Relaxed structures: LaCuIn3

In LaCuIn3, a fraction x of the Cu atoms was replaced by Au. Every composition used one cell of 10 atoms with 2 of these sites, and the atoms and the lattice relaxed.

LaCuIn3 (Fmm2), relaxed in PBEsol (our DFT code):
{"group": "Fmm2", "cell": {"a": 6.391, "b": 6.406, "c": 11.344}, "sites": [["Cu", "4a", 0, 0, 0.6293], ["In", "4a", 0, 0, 0.41], ["In", "8b", 0.25, 0.25, 0.242], ["La", "4a", 0, 0, 0.0009]]}

LaCuIn3 (Fmm2), relaxed in BEEF-vdW (VASP):
{"group": "Fmm2", "cell": {"a": 6.545, "b": 6.553, "c": 11.695}, "sites": [["Cu", "4a", 0, 0, 0.6272], ["In", "4a", 0, 0, 0.4096], ["In", "8b", 0.25, 0.25, 0.2419], ["La", "4a", 0, 0, 0.0036]]}

LaCuIn3 (Fmm2), relaxed in HSE06 (our DFT code):
{"group": "Fmm2", "cell": {"a": 6.448, "b": 6.464, "c": 11.554}, "sites": [["Cu", "4a", 0, 0, 0.6276], ["In", "4a", 0, 0, 0.4091], ["In", "8b", 0.25, 0.25, 0.2426], ["La", "4a", 0, 0, 0.0023]]}

LaCuIn3 (Fmm2), relaxed in vdW-DF-cx (SIESTA):
{"group": "Fmm2", "cell": {"a": 6.422, "b": 6.435, "c": 11.436}, "sites": [["Cu", "4a", 0, 0, 0.6285], ["In", "4a", 0, 0, 0.41], ["In", "8b", 0.25, 0.25, 0.242], ["La", "4a", 0, 0, 0.0017]]}

La2CuAuIn6 (Amm2), relaxed in BEEF-vdW (VASP):
{"group": "Amm2", "cell": {"a": 6.571, "b": 6.553, "c": 12.052}, "sites": [["Au", "2a", 0, 0, 0.6207], ["Cu", "2b", 0.5, 0, 0.1241], ["In", "2a", 0, 0, 0.3994], ["In", "2b", 0.5, 0, 0.9126], ["In", "8f", 0.2594, 0.247, 0.2455], ["La", "2a", 0, 0, 0.0036], ["La", "2b", 0.5, 0, 0.506]]}

La2CuAuIn6 (Amm2), relaxed in r2SCAN (our DFT code):
{"group": "Amm2", "cell": {"a": 6.521, "b": 6.492, "c": 11.687}, "sites": [["Au", "2a", 0, 0, 0.3739], ["Cu", "2b", 0.5, 0, 0.873], ["In", "2a", 0, 0, 0.5995], ["In", "2b", 0.5, 0, 0.0878], ["In", "8f", 0.2601, 0.2457, 0.7547], ["La", "2a", 0, 0, 0.002], ["La", "2b", 0.5, 0, 0.4965]]}

La2CuAuIn6 (Amm2), relaxed in HSE06 (our DFT code):
{"group": "Amm2", "cell": {"a": 6.499, "b": 6.474, "c": 11.78}, "sites": [["Au", "2a", 0, 0, 0.6249], ["Cu", "2b", 0.5, 0, 0.1253], ["In", "2a", 0, 0, 0.4012], ["In", "2b", 0.5, 0, 0.9115], ["In", "8f", 0.2592, 0.246, 0.2457], ["La", "2a", 0, 0, 0.9988], ["La", "2b", 0.5, 0, 0.504]]}

La2CuAuIn6 (Amm2), relaxed in vdW-DF-cx (SIESTA):
{"group": "Amm2", "cell": {"a": 6.441, "b": 6.422, "c": 11.792}, "sites": [["Au", "2a", 0, 0, 0.6214], ["Cu", "2b", 0.5, 0, 0.1241], ["In", "2a", 0, 0, 0.399], ["In", "2b", 0.5, 0, 0.9123], ["In", "8f", 0.2598, 0.2465, 0.2454], ["La", "2a", 0, 0, 0.0032], ["La", "2b", 0.5, 0, 0.5068]]}

LaAuIn3 (Fmm2), relaxed in PBEsol (our DFT code):
{"group": "Fmm2", "cell": {"a": 6.398, "b": 6.4, "c": 12.086}, "sites": [["Au", "4a", 0, 0, 0.3815], ["In", "4a", 0, 0, 0.5979], ["In", "8b", 0.25, 0.25, 0.2515], ["La", "4a", 0, 0, 0.9934]]}

LaAuIn3 (Fmm2), relaxed in BEEF-vdW (VASP):
{"group": "Fmm2", "cell": {"a": 6.545, "b": 6.548, "c": 12.487}, "sites": [["Au", "4a", 0, 0, 0.3836], ["In", "4a", 0, 0, 0.598], ["In", "8b", 0.25, 0.25, 0.2515], ["La", "4a", 0, 0, 0.9913]]}

LaAuIn3 (started in Fmm2), relaxed in r2SCAN (our DFT code):
{"group": "I4mm", "cell": {"a": 4.57, "c": 12.189}, "sites": [["Au", "2a", 0, 0, 0.3815], ["In", "2a", 0, 0, 0.5981], ["In", "4b", 0, 0.5, 0.2517], ["La", "2a", 0, 0, 0.9928]]}
